Relaxed structures: P31c Ge3N4(10-10) on Pn-3m Cu2O(110)

1 cell of Ge3N4(10-10) on 2 of Cu2O(110), with [0001] along [1-10]; the film is strained by +3.3% and +1.0% in the plane and −1.5% along its normal. The learned potential PET-MAD placed the film on the substrate, for up to three pairs of terminations. DFT then relaxed up to 6 Å on each side of the interface, with the rest of the substrate held and the rest of the film rigid, and the same atoms of each slab alone.

The interface (64 Cu, 36 Ge, 48 N and 32 O atoms), relaxed in r2SCAN+rVV10:
180
Lattice="0 5.996 0 -8.4796 0 0 0 0 57.6" pbc="T T F"
Cu -6.662 3.002 7.032
Cu -2.422 3.002 7.032
O -6.235 0.005 7.715
O -1.995 0.005 7.715
O -8.43 3.002 7.685
O -4.191 3.002 7.685
Cu -5.117 1.411 7.843
Cu -0.877 1.411 7.843
Cu -5.115 4.595 7.847
Cu -0.875 4.595 7.847
Cu -7.337 0.005 9.161
Cu -3.097 0.005 9.161
Cu -7.556 2.997 9.348
Cu -3.316 2.997 9.348
O -8.429 0.005 10.661
O -4.189 0.005 10.661
Cu -5.24 1.518 10.704
Cu -1 1.518 10.704
O -6.327 3.004 10.728
O -2.087 3.004 10.728
Cu -5.236 4.486 10.699
Cu -0.996 4.486 10.699
Cu -7.42 0 12.183
Cu -3.18 0 12.183
Cu -7.42 2.998 12.183
Cu -3.18 2.998 12.183
O -6.36 0 13.682
O -2.12 0 13.682
Cu -5.3 1.499 13.682
Cu -1.06 1.499 13.682
O -4.24 2.998 13.682
O 0 2.998 13.682
Cu -5.3 4.497 13.682
Cu -1.06 4.497 13.682
Cu -7.42 0 15.181
Cu -3.18 0 15.181
Cu -7.42 2.998 15.181
Cu -3.18 2.998 15.181
O -4.24 0 16.68
O 0 0 16.68
Cu -5.3 1.499 16.68
Cu -1.06 1.499 16.68
O -6.36 2.998 16.68
O -2.12 2.998 16.68
Cu -5.3 4.497 16.68
Cu -1.06 4.497 16.68
Cu -7.42 0 18.179
Cu -3.18 0 18.179
Cu -7.42 2.998 18.179
Cu -3.18 2.998 18.179
O -6.36 0 19.678
O -2.12 0 19.678
Cu -5.3 1.499 19.678
Cu -1.06 1.499 19.678
O -4.24 2.998 19.678
O 0 2.998 19.678
Cu -5.3 4.497 19.678
Cu -1.06 4.497 19.678
Cu -7.42 0 21.177
Cu -3.18 0 21.177
Cu -7.42 2.998 21.177
Cu -3.18 2.998 21.177
O -4.24 0 22.676
O 0 0 22.676
Cu -5.3 1.499 22.676
Cu -1.06 1.499 22.676
O -6.36 2.998 22.676
O -2.12 2.998 22.676
Cu -5.3 4.497 22.676
Cu -1.06 4.497 22.676
Cu -7.42 0 24.175
Cu -3.18 0 24.175
Cu -7.42 2.998 24.175
Cu -3.18 2.998 24.175
O -0.165 2.962 25.515
O -6.295 0.025 25.603
Cu -1.184 1.433 25.628
Cu -5.282 1.549 25.646
Cu -1.192 4.487 25.624
O -4.197 3.024 25.7
Cu -5.273 4.505 25.653
O -2.281 5.961 25.796
Cu -7.527 2.975 26.989
Cu -7.407 5.979 27.065
Cu -3.337 2.987 27.329
Cu -3.128 5.947 27.472
Cu -0.919 4.244 28.142
Cu -0.879 1.556 28.205
O -6.479 3.037 28.446
Cu -5.49 1.528 28.489
Cu -5.487 4.562 28.49
O -8.468 5.905 28.552
O -2.17 2.85 28.775
O -4.36 0.069 28.902
Cu -1.635 5.888 29.72
Cu -7.234 5.86 30.034
Ge -2.475 2.958 30.555
Ge -4.217 0.014 30.76
N -2.839 4.766 30.918
N -3.508 1.664 31.305
N -5.88 5.653 31.291
N -0.357 0.272 31.444
N -0.809 3.175 31.368
Ge -1.263 4.851 32.056
Ge -0.327 1.766 32.475
Ge -6.24 0.066 33.036
Ge -3.506 1.78 33.191
N -7.119 1.714 33.305
N -4.458 0.275 33.681
N -1.746 1.787 33.734
N -4.433 3.282 33.722
N -1.763 4.797 33.797
N -7.151 4.681 33.945
Ge -6.233 3.061 34.237
Ge -3.535 4.805 34.312
Ge -0.291 4.808 34.9
Ge -1.387 1.821 35.517
N -0.42 0.297 35.947
N -0.331 3.277 35.925
N -5.952 2.692 36.045
N -3.552 4.659 36.137
N -2.991 1.68 36.451
Ge -4.248 3.032 36.713
Ge -7.418 3.035 37.128
Ge -3.177 0.038 37.316
Ge -0.008 0.034 37.728
N -7.229 4.679 37.991
N -7.796 1.661 38.308
N -1.71 5.689 38.398
N -4.572 0.279 38.518
N -4.664 3.292 38.493
Ge -5.627 4.82 38.923
Ge -4.533 1.809 39.567
Ge -7.743 1.817 40.142
Ge -1.962 0.085 40.18
N -2.856 1.707 40.398
N -0.18 0.302 40.708
N -5.984 1.809 40.722
N -0.179 3.301 40.735
N -5.985 4.807 40.721
N -2.86 4.704 41.047
Ge -1.961 3.085 41.264
Ge -7.742 4.816 41.304
Ge -4.537 4.808 41.877
Ge -5.627 1.823 42.52
N -4.66 0.297 42.947
N -4.571 3.277 42.926
N -1.712 2.692 43.046
N -7.792 4.659 43.138
N -7.231 1.68 43.451
Ge -0.009 3.032 43.714
Ge -3.178 3.035 44.129
Ge -7.417 0.038 44.317
Ge -4.247 0.034 44.729
N -2.989 4.679 44.991
N -3.556 1.661 45.308
N -5.95 5.689 45.399
N -0.332 0.279 45.518
N -0.424 3.292 45.494
Ge -1.363 4.821 45.885
Ge -0.298 1.796 46.561
Ge -3.485 1.776 47.127
Ge -6.24 0.054 47.23
N -7.211 1.641 47.546
N -4.418 0.261 47.669
N -1.739 1.764 47.688
N -1.716 4.836 47.658
N -4.287 3.158 48.012
Ge -3.467 4.78 48.116
N -7.109 4.739 48.212
Ge -6.91 2.929 48.914
Ge -0.338 4.869 48.899
Ge -1.279 1.913 49.461
N -0.134 3.238 49.716
Ge -4.299 2.856 49.934
N -3.519 4.616 50.035
N -0.863 0.178 50.116
N -5.924 2.42 50.312
N -2.88 1.799 50.483
Ge -2.614 0.007 50.601

The strained slab of P31c Ge3N4(10-10) alone (36 Ge and 48 N atoms), relaxed in r2SCAN+rVV10:
84
Lattice="0 5.996 0 -8.4796 0 0 0 0 33.6" pbc="T T F"
Ge -2.598 2.979 6.9
N -2.877 4.761 7.065
N -5.926 5.406 7.189
N -0.854 3.168 7.416
N -3.5 1.588 7.47
Ge -4.292 5.831 7.572
N -0.115 0.227 7.807
Ge -1.268 4.9 8.053
Ge -0.32 1.861 8.617
Ge -6.89 5.909 8.606
N -7.099 1.72 9.316
Ge -3.451 1.773 9.378
N -4.273 0.147 9.496
N -1.727 4.762 9.828
N -1.703 1.839 9.858
N -4.405 3.242 9.852
N -7.207 4.609 9.957
Ge -6.227 3.031 10.286
Ge -3.473 4.76 10.388
Ge -0.284 4.779 10.952
Ge -1.351 1.809 11.629
N -0.406 0.281 12.021
N -0.317 3.261 11.999
N -5.938 2.676 12.12
N -3.538 4.642 12.211
N -2.977 1.664 12.525
Ge -4.234 3.016 12.787
Ge -7.404 3.019 13.202
Ge -3.163 0.022 13.391
Ge -8.473 0.018 13.802
N -7.215 4.662 14.065
N -7.782 1.645 14.382
N -1.696 5.673 14.472
N -4.558 0.263 14.592
N -4.65 3.276 14.568
Ge -5.613 4.804 14.997
Ge -4.519 1.793 15.641
Ge -7.729 1.801 16.216
Ge -1.948 0.069 16.255
N -2.842 1.691 16.472
N -0.166 0.286 16.782
N -5.97 1.793 16.796
N -0.165 3.285 16.809
N -5.971 4.791 16.795
N -2.846 4.688 17.121
Ge -1.947 3.069 17.338
Ge -7.729 4.8 17.378
Ge -4.523 4.792 17.951
Ge -5.613 1.807 18.594
N -4.646 0.281 19.022
N -4.557 3.261 19
N -1.698 2.676 19.12
N -7.778 4.642 19.212
N -7.217 1.664 19.526
Ge -8.474 3.016 19.788
Ge -3.164 3.019 20.203
Ge -7.403 0.022 20.391
Ge -4.234 0.018 20.803
N -2.975 4.662 21.065
N -3.542 1.645 21.383
N -5.936 5.673 21.473
N -0.318 0.263 21.593
N -0.41 3.276 21.568
Ge -1.349 4.805 21.959
Ge -0.284 1.78 22.635
Ge -3.471 1.76 23.201
Ge -6.226 0.038 23.304
N -7.197 1.625 23.62
N -4.404 0.245 23.743
N -1.702 4.82 23.732
N -1.725 1.748 23.762
N -4.273 3.142 24.086
Ge -3.453 4.764 24.19
N -7.095 4.723 24.286
Ge -6.896 2.913 24.988
Ge -0.324 4.852 24.973
Ge -1.265 1.897 25.535
N -0.12 3.222 25.79
Ge -4.285 2.84 26.008
N -3.505 4.6 26.11
N -0.849 0.162 26.191
N -5.91 2.403 26.386
N -2.866 1.783 26.557
Ge -2.6 5.987 26.675
